Relaxed point defects in MgSc2O4 (Fd-3m)

Each is one defect in a periodic cell, named by the atoms that it adds and removes. Nearby atoms may have rearranged, and its site needn't be the most stable one. Unless it was free, the lattice is the bulk crystal's, which may come from another functional.

O in place of one Mg atom (Mg11O49Sc24, charge -3, atomic moments summing to 0.9 μB), loosely relaxed in r2SCAN:
84
Lattice="-8.7458 -4.3729 4.3729 -4.3729 4.3729 8.7458 -4.3729 8.7458 -4.3729" pbc="T T T"
Sc -4.394 6.474 -2.156
Sc -6.402 8.866 -2.16
O -6.501 6.62 -2.107
O -10.757 4.171 -0.209
Sc -8.773 4.365 -0.021
O -4.464 6.531 0.001
Sc -6.578 6.566 -0.023
O -6.467 8.679 -0.048
O -4.305 2.076 0.063
Sc -2.023 2.195 0.138
O -6.635 4.436 0.064
O -8.681 6.487 0.056
Mg -7.663 1.085 1.043
Mg -7.66 9.846 1.059
O -4.307 0.035 2.108
O -10.999 2.048 2.111
Sc -4.539 2.106 2.13
O -8.699 4.454 2.099
O -6.65 6.495 2.102
O -8.832 -0.04 2.154
O -4.529 4.294 2.229
Sc -6.592 4.402 2.183
Sc -8.787 6.563 2.169
O -8.793 8.697 2.249
O -6.604 2.276 2.263
O -2.622 2.322 2.3
O -10.762 6.762 2.372
O -13.16 4.008 2.454
Mg -9.884 3.289 3.233
Mg -5.498 -1.125 3.275
Mg -5.466 7.632 3.257
O -8.788 -1.933 4.013
O -10.838 -0.067 4.309
Sc -8.696 0.01 4.286
O -4.516 2.242 4.312
O -6.477 4.331 4.291
Sc -4.316 4.323 4.299
O -8.793 6.613 4.307
O -10.846 8.693 4.319
O -6.601 0.121 4.423
O -8.685 2.166 4.428
Sc -6.582 2.24 4.4
Sc -13.067 4.292 4.392
Sc -10.929 6.555 4.357
Sc -8.727 8.72 4.358
O -6.628 8.776 4.435
O -8.671 10.817 4.445
O -10.968 4.43 4.484
O -13.014 6.448 4.49
Mg -12.021 1.032 5.498
Mg -7.644 5.467 5.481
Mg -12.012 9.847 5.465
O -9.561 -2.622 6.154
O -8.642 0.121 6.446
O -4.285 4.418 6.42
Sc -8.747 2.182 6.531
O -6.628 2.161 6.496
O -13.011 4.424 6.532
O -10.993 6.472 6.512
Sc -15.299 8.725 6.549
O -8.666 8.722 6.479
Sc -6.553 0.003 6.554
O -10.846 2.253 6.615
O -8.8 4.298 6.637
Sc -10.904 4.382 6.587
Sc -13.116 6.539 6.551
O -15.225 6.59 6.597
O -6.485 6.601 6.629
O -13.161 8.658 6.596
Sc -6.565 8.689 6.561
Mg -9.742 -1.18 7.566
Mg -5.411 3.3 7.668
Mg -9.831 7.622 7.67
O -8.794 2.243 8.648
O -13.01 2.079 8.718
Sc -10.901 2.162 8.725
O -10.822 4.286 8.682
O -13.174 6.613 8.656
O -10.962 0.054 8.767
Sc -8.665 4.353 8.752
O -6.602 4.434 8.828
Sc -15.307 6.559 8.751
O -10.979 2.095 10.799
Sc -13.137 2.176 10.849

Mg in place of one Sc atom (Mg13O48Sc23, charge -1), relaxed in r2SCAN:
84
Lattice="-8.7458 -4.3729 4.3729 -4.3729 4.3729 8.7458 -4.3729 8.7458 -4.3729" pbc="T T T"
Sc -4.394 6.514 -2.232
Sc -6.55 8.746 -2.187
O -6.503 6.639 -2.111
O -10.863 4.3 -0.077
O -4.448 6.634 -0.082
O -6.479 8.674 -0.078
Sc -2.184 2.19 0
Sc -8.762 4.373 0.017
Sc -6.559 6.559 0.001
O -4.298 2.112 0.076
O -6.634 4.444 0.077
O -8.668 6.486 0.082
Mg -7.667 1.092 1.089
Mg -12.012 5.469 1.104
Mg -7.657 9.828 1.102
O -4.299 0.076 2.114
O -11.015 2.103 2.101
O -2.257 2.118 2.116
O -8.667 4.447 2.119
O -6.612 6.481 2.112
Sc -4.371 2.187 2.187
Sc -6.563 4.373 2.186
Sc -8.723 6.606 2.232
Sc -10.885 8.765 2.23
O -8.819 -0.082 2.261
O -6.486 2.256 2.257
O -13.194 4.3 2.254
O -4.442 4.298 2.258
O -10.847 6.641 2.27
O -8.811 8.68 2.255
Mg -5.46 -1.092 3.296
Mg -9.849 3.276 3.267
Mg -5.474 7.665 3.286
O -8.815 -2.116 4.301
O -10.856 -0.081 4.297
O -4.444 2.261 4.297
O -6.481 4.3 4.298
O -8.809 6.632 4.307
O -10.861 8.68 4.306
Sc -8.743 0 4.373
O -6.632 0.081 4.448
O -8.673 2.116 4.444
Sc -6.558 2.182 4.373
Sc -13.098 4.374 4.355
O -10.996 4.446 4.449
Sc -4.372 4.373 4.374
O -13.034 6.486 4.449
Sc -10.885 6.605 4.395
Mg -8.745 8.744 4.373
O -6.626 8.813 4.441
O -8.677 10.859 4.44
Mg -12.028 1.093 5.449
Mg -7.661 5.477 5.456
Mg -12.014 9.828 5.461
O -8.667 0.081 6.485
O -6.636 2.132 6.481
O -13.039 4.444 6.482
O -4.296 4.446 6.483
O -11.005 6.481 6.505
Sc -6.6 8.726 6.516
O -8.676 8.813 6.49
Sc -8.743 2.182 6.559
O -10.86 2.256 6.631
O -8.818 4.299 6.636
Sc -10.931 4.373 6.553
O -15.228 6.639 6.612
Sc -13.117 6.559 6.559
O -6.477 6.613 6.639
Sc -15.302 8.746 6.566
O -13.194 8.674 6.637
Mg -9.831 7.664 7.643
Mg -9.821 -1.092 7.656
Mg -5.453 3.268 7.663
Sc -10.93 2.187 8.746
O -8.819 2.261 8.674
O -10.858 4.298 8.674
Sc -8.743 4.373 8.745
Sc -15.348 6.514 8.722
O -13.199 6.633 8.669
O -11.002 0.076 8.817
O -13.041 2.112 8.817
O -6.634 4.446 8.82
O -11 2.117 10.859
Sc -13.115 2.19 10.931
